Relaxed point defects in Zr6Nb2O17 (C2)

Each is one defect in a periodic cell, named by the atoms that it adds and removes. Nearby atoms may have rearranged, and its site needn't be the most stable one. Unless it was free, the lattice is the bulk crystal's, which may come from another functional.

O in place of one Zr atom (Nb16O137Zr47, charge -3, atomic moments summing to 0.9 μB), loosely relaxed in r2SCAN:
200
Lattice="0 10.4991 0 -1.0421 5.2495 9.9058 20.24 2.6248 4.9871" pbc="T T T"
Zr 0.076 0.068 0.096
Zr 0.11 5.299 0.113
O 1.31 1.702 1.155
O 1.356 6.988 1.201
O 3.829 4.806 1.441
O 3.684 9.887 1.469
O 1.282 4.313 1.62
O 1.229 9.561 1.618
O 6.384 4.773 1.764
O 3.588 2.324 2.013
O 3.759 7.416 1.952
O 6.471 9.839 1.953
O 6.314 7.288 2.201
O 6.356 2.188 2.358
Zr -0.151 2.67 2.4
Zr -0.167 7.937 2.412
O 8.796 2.185 2.559
O 8.762 7.461 2.598
Zr 2.457 11.149 2.647
Zr 2.414 5.871 2.704
O 11.345 2.337 2.907
O 11.328 7.589 2.903
Zr 4.964 3.6 2.962
Zr 4.954 8.895 2.974
Nb 7.383 11.235 3.179
Nb 7.449 5.961 3.258
O 0.587 6.234 3.532
O 0.614 11.478 3.517
Zr 9.914 3.762 3.634
Zr 9.922 9.052 3.662
O 3.088 4.25 3.892
O 5.476 5.494 3.937
O 3.078 9.482 3.899
O 5.413 10.769 3.921
Zr 12.42 6.021 3.991
Zr 12.428 11.275 4.002
O 7.77 4.187 4.132
O 0.623 3.577 4.166
O 0.614 8.824 4.181
O 7.836 9.484 4.204
Zr 15.007 3.853 4.322
Zr 15.01 9.1 4.324
O 10.164 5.671 4.41
O 10.201 10.945 4.429
Nb 17.569 6.17 4.548
O 2.995 6.912 4.465
Nb 17.559 11.418 4.546
O 2.985 12.157 4.478
O 5.43 8.113 4.801
O 5.366 2.898 4.855
O 12.137 4.107 4.889
O 12.149 9.355 4.888
O 7.672 6.678 5.032
Zr -0.418 10.584 5.043
O 7.615 11.939 5.004
Zr -0.433 5.331 5.062
O 14.291 5.667 5.095
O 14.3 10.917 5.099
Nb 2.169 3.272 5.329
Nb 2.176 8.539 5.355
O 9.599 3.055 5.496
O 16.708 4.483 5.473
O 9.653 8.304 5.515
O 16.716 9.725 5.469
Zr 4.702 6.3 5.618
Zr 4.703 11.543 5.625
O 11.982 6.86 5.815
O 11.989 12.121 5.825
Zr 7.246 3.306 5.905
O 19.067 6.252 5.861
Zr 7.287 8.59 5.905
O 19.053 11.498 5.852
O 14.26 8.307 6.043
O 14.263 13.561 6.045
O 16.623 7.055 6.069
O 0.824 12.237 6.148
O 16.616 12.306 6.067
Zr 9.78 6.402 6.244
O 0.83 6.989 6.154
Zr 9.756 11.658 6.252
O 19.092 3.656 6.366
O 3.282 4.798 6.381
O 19.115 8.904 6.368
O 3.272 10.071 6.374
O 0.773 4.31 6.554
O 0.781 9.571 6.564
Nb 12.244 8.662 6.663
O 5.883 10 6.712
Nb 12.25 13.913 6.663
O 5.846 4.768 6.78
Zr 14.732 6.445 6.908
O 3.247 7.492 6.882
Zr 14.73 11.696 6.914
O 3.225 12.735 6.898
O 8.368 4.932 7.006
O 8.372 10.199 7.026
O 5.839 7.333 7.159
O 5.815 12.604 7.167
O 10.93 4.845 7.321
Zr 17.295 8.785 7.258
O 10.931 10.105 7.323
Zr 17.288 14.036 7.261
Zr -0.68 7.939 7.381
Zr -0.684 13.189 7.372
O 8.294 7.47 7.527
O 8.25 12.707 7.535
O 13.37 4.851 7.707
Zr 1.887 5.884 7.671
O 13.367 10.102 7.703
Zr 1.898 11.144 7.675
O 10.817 12.843 7.848
O 10.835 7.589 7.856
O 15.913 5.093 8.04
Zr 4.462 8.897 8.005
O 15.912 10.341 8.035
Zr 4.416 14.106 7.968
Nb 7.016 5.999 8.192
O 13.31 7.51 8.179
Nb 6.951 11.213 8.226
O 13.306 12.766 8.185
O 0.014 6.2 8.439
O 18.361 4.82 8.532
O 15.871 7.645 8.464
O 18.352 10.072 8.529
O 0.071 11.491 8.489
O 15.871 12.892 8.469
O 18.359 7.401 8.589
Zr 9.44 9.043 8.625
O 18.363 12.648 8.582
Zr 9.416 14.274 8.613
O 4.945 5.593 8.817
O 2.611 9.557 8.838
O 4.977 10.844 8.836
O 2.572 14.723 8.802
Zr 11.912 6.021 8.945
Zr 11.91 11.282 8.951
O 0.094 8.837 9.113
O 7.316 9.467 9.104
O 0.099 14.099 9.121
O 7.254 14.711 9.091
O 9.64 5.687 9.346
O 2.326 7.016 9.305
Zr 14.496 9.101 9.277
Zr 14.501 14.348 9.285
O 9.657 10.958 9.371
O 2.501 12.185 9.41
Nb 17.055 6.172 9.502
Nb 17.058 11.422 9.509
O 4.991 8.303 9.738
O 11.614 9.363 9.828
O 4.901 13.412 9.786
O 11.597 14.607 9.841
O 7.212 6.694 9.947
O 7.152 11.937 9.987
O 13.774 5.659 10.054
O 4.555 5.917 10.063
O 13.772 10.915 10.053
Nb 1.698 8.457 10.29
Nb 1.648 13.784 10.331
O 16.191 9.732 10.424
O 16.203 14.976 10.427
O 9.163 8.324 10.479
O 9.096 13.566 10.47
Zr 4.17 11.519 10.576
O 18.556 6.264 10.814
O 11.466 6.857 10.77
O 18.556 11.518 10.814
O 11.457 12.117 10.778
Zr 6.674 8.533 10.862
Zr 6.747 13.839 10.883
O 16.097 7.052 11.017
O 13.727 8.307 10.988
O 16.097 12.302 11.023
O 13.729 13.558 10.993
Zr 9.243 6.412 11.203
Zr 9.225 11.655 11.218
O 18.574 8.917 11.303
O 18.595 14.157 11.32
Nb 11.704 8.659 11.607
Nb 11.71 13.912 11.62
Zr 14.197 6.449 11.865
Zr 14.199 11.697 11.864
O 7.819 10.192 11.977
O 7.844 15.455 11.97
Zr 16.764 8.786 12.211
Zr 16.775 14.032 12.215
O 10.391 10.098 12.275
O 10.399 15.35 12.279
O 12.83 10.101 12.649
O 12.838 15.352 12.655
O 15.378 10.339 12.987
O 15.381 15.586 12.984
O 12.775 7.518 13.131
O 12.774 12.765 13.135
O 15.333 7.645 13.414
O 15.341 12.893 13.417
O 17.817 7.395 13.528
O 17.821 10.072 13.477
O 17.836 12.65 13.544
O 17.828 15.326 13.471

O in place of one Zr atom (Nb16O137Zr47, charge +1, atomic moments summing to 0.9 μB), loosely relaxed in r2SCAN:
200
Lattice="0 10.4991 0 -1.0421 5.2495 9.9058 20.24 2.6248 4.9871" pbc="T T T"
O 1.229 2.122 1.333
O 1.358 7.378 1.33
O 1.3 4.728 1.413
O 3.83 4.981 1.433
O 1.248 9.922 1.438
O 3.726 10.055 1.412
O 6.398 4.783 1.675
O 3.655 2.45 1.762
O 3.807 7.585 1.899
O 6.485 9.965 1.859
O 6.344 7.371 2.2
O 6.419 2.275 2.326
Zr 2.437 11.337 2.535
O 8.85 2.186 2.605
O 8.782 7.446 2.612
Zr 2.44 6.111 2.664
O 11.381 2.309 2.93
Zr 4.962 3.674 2.918
O 11.356 7.563 2.921
Zr 4.981 9.032 2.933
Nb 7.415 11.273 3.175
Nb 7.456 5.983 3.254
O 0.616 6.334 3.548
O 0.628 11.569 3.549
Zr 9.966 3.754 3.699
Zr 9.938 9.034 3.672
O 3.04 4.342 3.774
O 3.061 9.618 3.848
O 5.462 5.551 3.862
O 5.433 10.88 3.86
Zr 12.445 5.966 4.026
Zr 12.447 11.211 4.04
O 0.603 3.681 4.093
O 7.79 4.22 4.145
O 0.615 8.936 4.123
O 7.821 9.511 4.168
Zr 15.02 3.731 4.34
Zr 15.011 8.973 4.339
O 10.178 5.668 4.437
O 3.033 12.296 4.378
O 3.007 7.03 4.486
O 10.213 10.918 4.461
Nb 17.565 5.987 4.611
Nb 17.538 11.235 4.591
O 5.396 3.011 4.844
O 5.421 8.224 4.789
O 12.125 4.053 4.922
O 12.143 9.294 4.925
Zr 20.132 2.756 4.996
O 7.571 6.691 5.03
O 7.588 11.967 5.014
O 14.322 5.553 5.122
O 14.326 10.804 5.125
Nb 2.167 3.383 5.246
Nb 2.145 8.688 5.302
O 9.606 3.032 5.537
O 16.738 4.353 5.485
O 9.606 8.272 5.51
O 16.734 9.6 5.483
Zr 4.793 6.414 5.558
Zr 4.745 11.666 5.563
O 19.067 6.296 5.803
O 19.077 11.535 5.796
Zr 7.272 3.334 5.921
O 12.004 6.805 5.851
Zr 7.328 8.63 5.887
O 12.011 12.059 5.861
O 16.61 6.921 6.092
O 14.285 8.211 6.076
O 16.615 12.16 6.094
O 14.288 13.46 6.075
O 0.802 7.243 6.208
O 0.813 12.465 6.207
O 3.348 4.85 6.266
Zr 9.821 6.381 6.277
Zr 9.775 11.63 6.287
O 19.074 3.65 6.437
O 0.769 4.557 6.389
O 19.119 8.942 6.427
O 3.312 10.133 6.38
O 0.772 9.797 6.46
O 5.898 10.095 6.646
Nb 12.267 8.611 6.695
Nb 12.255 13.851 6.693
O 3.25 12.812 6.824
O 5.828 4.867 6.874
Zr 14.723 6.333 6.938
O 3.3 7.53 6.897
Zr 14.715 11.579 6.939
O 8.386 4.938 7.009
O 8.379 10.182 7.069
O 5.867 7.452 7.174
O 5.808 12.637 7.19
Zr 17.303 8.6 7.258
Zr 17.263 13.841 7.276
O 10.944 4.805 7.359
Zr 1.948 5.933 7.378
O 10.944 10.064 7.359
Zr 19.879 5.361 7.527
O 8.323 7.457 7.535
Zr 19.935 10.639 7.495
Zr 1.878 11.283 7.631
O 8.252 12.701 7.56
O 13.378 4.767 7.736
O 13.386 10.015 7.744
Zr 4.463 9.038 7.804
O 10.852 7.563 7.877
O 10.828 12.799 7.88
O 15.947 4.934 8.022
O 15.964 10.185 8.021
Zr 4.381 14.146 7.957
Nb 7.053 6.047 8.194
O 13.332 7.43 8.22
Nb 6.948 11.228 8.236
O 13.317 12.681 8.22
O 18.417 7.06 8.377
O 18.416 12.308 8.383
O 15.913 7.49 8.532
O 0.104 11.631 8.524
O 15.894 12.735 8.53
Zr 9.442 9.013 8.646
Zr 9.422 14.255 8.626
O 0.312 6.473 8.692
O 2.587 14.876 8.71
O 2.595 9.502 8.829
O 18.387 9.726 8.751
O 18.359 14.969 8.753
O 4.93 10.778 8.852
O 4.894 5.824 8.962
Zr 11.92 5.966 8.976
O 0.026 9.015 9.043
Zr 11.917 11.216 8.984
O 0.115 14.262 9.026
O 7.174 9.419 9.097
O 7.236 14.773 9.095
O 1.607 6.927 9.212
Zr 14.506 8.979 9.301
Zr 14.479 14.236 9.297
O 9.615 5.677 9.368
O 9.611 10.913 9.4
O 2.513 12.316 9.369
Nb 17.034 11.247 9.54
Nb 17.023 5.996 9.562
O 4.755 7.936 9.73
O 4.913 13.486 9.757
O 4.349 6.627 9.89
Zr 19.67 8.046 9.876
O 11.586 9.311 9.872
Zr 19.711 13.312 9.908
O 11.581 14.56 9.876
O 7.136 6.749 9.955
O 7.081 11.938 9.986
O 13.784 5.555 10.084
O 13.802 10.799 10.086
Nb 1.633 13.975 10.317
Nb 1.517 8.797 10.379
O 16.246 9.595 10.445
O 16.192 14.863 10.44
O 9.091 8.305 10.495
O 9.06 13.534 10.468
Zr 4.192 11.647 10.562
O 18.559 11.553 10.749
O 18.55 6.295 10.752
O 11.463 6.817 10.786
O 11.453 12.066 10.789
Zr 6.772 13.876 10.888
O 13.748 8.206 11.016
Zr 6.814 8.578 10.964
O 16.1 12.172 11.037
O 13.748 13.449 11.02
O 16.097 6.93 11.053
Zr 9.289 6.384 11.239
Zr 9.259 11.641 11.252
O 18.681 8.921 11.45
O 18.596 14.183 11.381
Nb 11.736 8.609 11.645
Nb 11.734 13.856 11.646
Zr 14.207 6.339 11.895
Zr 14.219 11.58 11.9
O 7.858 10.182 11.998
O 7.879 15.46 11.977
Zr 16.817 8.617 12.228
Zr 16.775 13.862 12.203
O 10.428 10.065 12.312
O 10.428 15.315 12.311
Zr 19.457 10.725 12.378
Zr 19.453 15.898 12.426
O 12.871 10.015 12.687
O 12.864 15.263 12.688
O 15.465 10.177 12.973
O 15.435 15.437 12.975
O 12.812 7.429 13.167
O 12.801 12.675 13.164
O 17.899 7.072 13.346
O 17.871 12.329 13.316
O 15.399 7.497 13.481
O 15.383 12.743 13.48
O 17.942 9.742 13.688
O 17.867 14.999 13.68
Zr 19.094 13.315 14.792

O in place of one Nb atom (Nb15O137Zr48, charge +1), loosely relaxed in r2SCAN:
200
Lattice="0 10.4991 0 -1.0421 5.2495 9.9058 20.24 2.6248 4.9871" pbc="T T T"
O 1.302 2.055 1.302
O 1.338 7.314 1.337
O 3.761 10.172 1.42
O 1.291 4.626 1.49
O 3.812 4.925 1.457
O 1.279 9.879 1.493
O 6.384 4.864 1.713
O 6.319 10.012 1.681
O 3.789 7.603 1.905
O 3.72 2.399 1.96
O 6.234 2.279 2.143
O 6.376 7.371 2.161
O 8.867 2.304 2.452
O 8.774 7.486 2.608
Zr 2.405 6.073 2.702
Zr 2.383 11.393 2.658
O 11.377 2.258 2.929
O 11.367 7.542 2.873
Zr 5.066 8.903 2.854
Zr 5.014 3.747 2.994
Nb 7.485 5.989 3.242
Zr 10.007 9.037 3.549
Zr 9.927 3.703 3.596
O 0.617 6.361 3.616
O 0.582 11.605 3.568
O 3.104 4.432 3.904
O 5.478 5.611 3.898
O 3.285 9.759 3.885
O 4.478 10.645 3.914
Zr 12.428 5.935 3.975
O 7.314 11.174 4.025
Zr 12.467 11.205 4.007
O 0.615 3.711 4.109
O 7.707 4.176 4.083
O 0.829 8.983 4.07
O 7.586 9.849 4.107
Zr 15.001 3.716 4.3
Zr 15.021 8.964 4.312
O 10.111 5.634 4.385
O 10.183 10.89 4.432
O 3.011 7.171 4.457
O 2.859 12.383 4.548
Nb 17.538 5.972 4.596
Nb 17.552 11.222 4.588
O 5.539 8.236 4.73
O 5.468 2.8 4.777
O 12.093 4.037 4.901
O 12.123 9.293 4.893
O 7.633 6.698 5.016
Zr 20.182 8.013 4.975
O 14.287 5.535 5.103
O 14.327 10.789 5.11
O 7.706 11.791 5.147
O 9.515 2.964 5.444
Nb 2.097 3.529 5.385
O 9.446 8.334 5.386
O 16.708 4.352 5.482
Nb 2.055 8.676 5.54
O 16.728 9.586 5.479
Zr 4.688 6.432 5.573
O 19.064 6.276 5.794
O 11.928 6.828 5.758
O 19.083 11.511 5.796
Zr 4.563 11.76 5.778
O 11.995 12.046 5.825
Zr 7.262 3.403 5.928
O 14.272 8.178 6.036
Zr 7.28 8.582 5.979
O 14.279 13.438 6.038
O 16.612 6.91 6.089
O 16.629 12.152 6.093
Zr 9.762 6.408 6.196
Zr 9.844 11.58 6.29
O 0.797 12.619 6.336
O 19.1 3.68 6.424
O 0.753 4.7 6.415
O 3.301 4.967 6.415
O 0.831 7.376 6.354
O 19.127 8.933 6.447
O 0.715 9.918 6.445
O 3.232 10.173 6.419
O 5.88 10.123 6.636
O 5.877 4.844 6.654
Nb 12.281 8.585 6.662
Nb 12.269 13.854 6.666
Zr 14.736 6.308 6.918
O 3.282 7.602 6.912
Zr 14.745 11.566 6.928
O 3.261 12.888 6.943
O 8.373 4.951 6.991
O 5.845 7.441 7.124
O 8.393 10.156 7.054
O 5.848 12.723 7.197
O 10.929 4.803 7.297
Zr 17.298 8.597 7.256
O 10.963 10.03 7.328
Zr 17.298 13.833 7.252
Zr 19.915 5.391 7.501
O 8.281 7.453 7.528
Zr 19.953 10.642 7.5
O 8.28 12.673 7.477
O 13.378 4.76 7.7
Zr 1.896 6.056 7.704
O 13.403 10.008 7.699
Zr 1.821 11.348 7.669
O 10.835 7.544 7.804
O 10.851 12.802 7.839
O 15.951 4.909 8.008
Zr 4.471 9.006 7.968
O 15.972 10.165 8.011
Zr 4.491 14.312 8
Nb 6.966 6.009 8.224
O 13.319 7.405 8.171
Nb 6.985 11.235 8.234
O 13.342 12.669 8.19
O 18.409 7.047 8.367
O 18.467 12.296 8.378
O 0.066 6.343 8.539
O 15.902 7.474 8.521
O 0.036 11.592 8.546
O 15.931 12.719 8.533
Zr 9.468 8.989 8.623
Zr 9.443 14.265 8.582
O 18.388 9.723 8.741
O 18.364 14.976 8.736
O 2.592 9.639 8.836
O 4.98 10.87 8.817
O 2.585 14.874 8.816
O 5.001 5.643 8.873
Zr 11.912 5.949 8.949
Zr 11.952 11.204 8.962
O 7.26 14.704 9.038
O 0.119 8.948 9.07
O 7.297 9.464 9.124
O 0.116 14.202 9.066
Zr 14.483 8.966 9.277
Zr 14.488 14.22 9.273
O 9.686 5.639 9.381
O 9.71 10.895 9.37
O 2.422 12.295 9.437
Nb 17.017 5.969 9.546
O 2.456 7.064 9.463
Nb 17.042 11.216 9.554
O 4.931 8.183 9.694
O 4.881 13.429 9.748
O 11.71 9.282 9.805
O 11.683 14.524 9.823
O 7.217 6.734 9.948
Zr 19.624 8.02 9.88
Zr 19.652 13.293 9.898
O 13.828 5.549 10.036
O 13.84 10.81 10.042
O 7.176 11.987 9.956
Nb 1.621 8.721 10.333
Nb 1.596 13.971 10.332
O 16.215 9.58 10.426
O 9.184 13.489 10.407
O 16.204 14.835 10.43
O 9.359 8.277 10.484
Zr 4.157 11.624 10.513
Zr 4.207 6.404 10.648
O 18.543 6.278 10.745
O 18.594 11.516 10.731
O 11.55 6.762 10.788
O 11.53 12.025 10.788
Zr 6.687 8.578 10.943
Zr 6.768 13.911 10.883
O 16.097 6.9 11.046
O 13.776 8.197 11.011
O 13.795 13.442 11.02
O 16.125 12.132 11.056
Zr 9.266 11.621 11.198
Zr 9.224 6.343 11.267
O 18.602 8.937 11.389
O 18.586 14.184 11.371
Nb 11.705 8.562 11.584
Nb 11.768 13.832 11.595
Zr 14.199 6.317 11.864
Zr 14.203 11.551 11.876
O 7.978 15.277 11.871
O 7.834 10.211 11.951
Zr 16.777 8.58 12.201
Zr 16.774 13.836 12.204
O 10.411 10.04 12.273
O 10.48 15.313 12.274
Zr 19.352 10.649 12.504
Zr 19.379 15.895 12.467
O 12.843 9.991 12.647
O 12.88 15.242 12.665
O 15.425 10.159 12.96
O 15.434 15.417 12.96
O 12.806 7.421 13.14
O 12.804 12.658 13.146
O 17.905 7.052 13.332
O 17.907 12.293 13.325
O 15.39 7.472 13.478
O 15.389 12.715 13.475
O 17.832 9.725 13.695
O 17.833 14.974 13.688
Zr 19.149 8.026 14.873

O in place of one Nb atom (Nb15O137Zr48, charge -1), loosely relaxed in r2SCAN:
200
Lattice="0 10.4991 0 -1.0421 5.2495 9.9058 20.24 2.6248 4.9871" pbc="T T T"
Zr 0.032 0.137 0.048
Zr 0.041 5.374 0.055
O 1.329 1.857 1.23
O 1.339 7.108 1.23
O 3.817 4.841 1.419
O 3.751 10.106 1.406
O 1.292 4.432 1.573
O 1.268 9.68 1.573
O 6.402 4.85 1.707
O 6.302 9.969 1.673
O 3.768 7.544 1.924
O 3.734 2.305 1.951
O 6.274 2.273 2.14
O 6.342 7.387 2.2
O 8.859 2.314 2.507
Zr -0.225 2.736 2.461
Zr -0.218 7.989 2.45
O 8.758 7.495 2.612
Zr 2.427 5.957 2.695
Zr 2.43 11.238 2.7
O 11.382 2.303 2.919
O 11.347 7.579 2.89
Zr 4.99 8.957 2.945
Zr 5.037 3.678 2.981
Nb 7.466 5.997 3.233
O 0.619 6.289 3.543
O 0.597 11.533 3.534
Zr 9.914 3.713 3.606
Zr 9.967 9.084 3.557
O 3.036 9.516 3.846
O 5.001 10.828 3.821
O 3.098 4.299 3.878
O 5.453 5.572 3.876
Zr 12.415 5.978 3.99
O 7.307 11.097 3.98
Zr 12.464 11.243 4.015
O 0.617 3.65 4.149
O 7.702 4.193 4.095
O 7.655 9.762 4.135
O 0.634 8.888 4.152
Zr 15.02 3.788 4.329
Zr 15.025 9.031 4.331
O 10.119 5.657 4.398
O 10.211 10.924 4.436
O 2.997 6.994 4.466
O 2.913 12.255 4.5
Nb 17.573 6.069 4.575
Nb 17.571 11.317 4.572
O 5.448 2.864 4.819
O 5.472 8.188 4.777
O 12.102 4.077 4.914
O 12.142 9.328 4.909
Zr -0.516 5.398 4.97
O 7.603 6.7 5.015
Zr -0.514 10.648 4.975
O 14.286 5.599 5.117
O 14.324 10.85 5.118
O 7.666 11.759 5.106
Nb 2.136 3.397 5.362
O 9.449 8.328 5.403
Nb 2.129 8.606 5.405
O 9.503 2.982 5.458
O 16.725 4.418 5.483
O 16.736 9.657 5.48
Zr 4.706 6.369 5.578
Zr 4.624 11.634 5.658
O 19.083 6.278 5.838
O 11.932 6.862 5.777
O 19.079 11.525 5.834
O 11.997 12.094 5.832
Zr 7.259 3.377 5.916
Zr 7.265 8.563 5.989
O 16.632 6.978 6.084
O 14.279 8.24 6.053
O 16.631 12.228 6.087
O 14.279 13.503 6.054
Zr 9.753 6.419 6.207
O 0.823 7.146 6.204
O 0.798 12.398 6.208
Zr 9.825 11.602 6.288
O 19.108 3.68 6.395
O 3.291 4.883 6.385
O 19.12 8.928 6.398
O 3.247 10.107 6.368
O 0.757 4.477 6.509
O 0.743 9.708 6.519
O 5.871 10.069 6.646
O 5.87 4.804 6.666
Nb 12.275 8.626 6.673
Nb 12.263 13.893 6.681
Zr 14.743 6.373 6.924
O 3.251 7.556 6.888
Zr 14.741 11.635 6.932
O 3.241 12.808 6.896
O 8.357 4.95 6.991
O 8.38 10.161 7.048
O 5.825 7.394 7.144
O 5.828 12.652 7.168
O 10.921 4.83 7.31
Zr 17.306 8.682 7.27
O 10.961 10.064 7.33
Zr 17.301 13.927 7.27
Zr -0.765 8.003 7.43
Zr -0.771 13.255 7.419
O 8.255 7.444 7.541
O 8.26 12.669 7.479
Zr 1.861 11.236 7.649
O 13.375 4.814 7.711
Zr 1.901 5.981 7.666
O 13.396 10.057 7.716
O 10.818 7.572 7.815
O 10.835 12.825 7.847
O 15.944 4.994 8.026
Zr 4.47 8.955 7.97
O 15.955 10.248 8.025
Zr 4.475 14.224 7.97
Nb 6.941 5.974 8.233
O 13.312 7.457 8.183
Nb 6.953 11.229 8.239
O 13.326 12.719 8.202
O 0.082 6.292 8.5
O 18.409 7.193 8.457
O 15.898 7.552 8.505
O 0.06 11.538 8.497
O 18.413 12.442 8.46
O 15.899 12.804 8.511
Zr 9.435 9.005 8.623
Zr 9.422 14.279 8.59
O 18.385 4.615 8.667
O 18.396 9.863 8.666
O 2.58 9.55 8.806
O 4.938 10.829 8.823
O 2.573 14.784 8.801
O 4.963 5.576 8.861
Zr 11.893 5.991 8.961
Zr 11.932 11.237 8.969
O 7.244 14.672 9.038
O 0.121 8.888 9.108
O 7.236 9.457 9.083
O 0.111 14.146 9.101
Zr 14.498 9.03 9.288
Zr 14.488 14.29 9.288
O 9.647 5.655 9.387
O 2.481 6.984 9.436
O 9.677 10.913 9.373
O 2.444 12.219 9.419
Nb 17.046 6.062 9.529
Nb 17.048 11.312 9.532
O 4.921 8.144 9.704
O 4.872 13.386 9.737
O 11.651 9.32 9.837
O 11.667 14.57 9.842
O 7.134 6.673 9.973
O 7.141 11.976 9.967
O 13.802 5.611 10.057
O 13.814 10.856 10.062
Nb 1.653 8.592 10.304
Nb 1.626 13.863 10.307
O 9.139 8.288 10.432
O 16.218 9.65 10.431
O 9.169 13.492 10.401
O 16.209 14.908 10.435
Zr 4.178 11.605 10.552
Zr 4.245 6.356 10.676
O 18.558 6.289 10.782
O 11.491 6.834 10.774
O 18.566 11.531 10.782
O 11.51 12.067 10.795
Zr 6.742 8.559 10.936
Zr 6.747 13.916 10.91
O 16.114 6.974 11.04
O 13.769 8.254 11.012
O 16.116 12.215 11.044
O 13.777 13.501 11.023
Zr 9.257 11.645 11.207
Zr 9.191 6.378 11.28
O 18.588 14.185 11.349
O 18.602 8.937 11.358
Nb 11.733 8.613 11.615
Nb 11.753 13.874 11.615
Zr 14.217 6.379 11.873
Zr 14.206 11.625 11.884
O 7.968 15.297 11.861
O 7.833 10.228 11.966
Zr 16.787 8.678 12.222
Zr 16.781 13.926 12.222
O 10.409 10.062 12.274
O 10.469 15.344 12.288
O 12.853 10.05 12.671
O 12.878 15.297 12.673
O 15.421 10.248 12.979
O 15.424 15.497 12.98
O 12.815 7.469 13.15
O 12.794 12.712 13.154
O 17.903 7.196 13.414
O 17.904 12.443 13.418
O 15.387 7.555 13.461
O 15.38 12.798 13.461
O 17.857 9.876 13.616
O 17.851 15.13 13.606
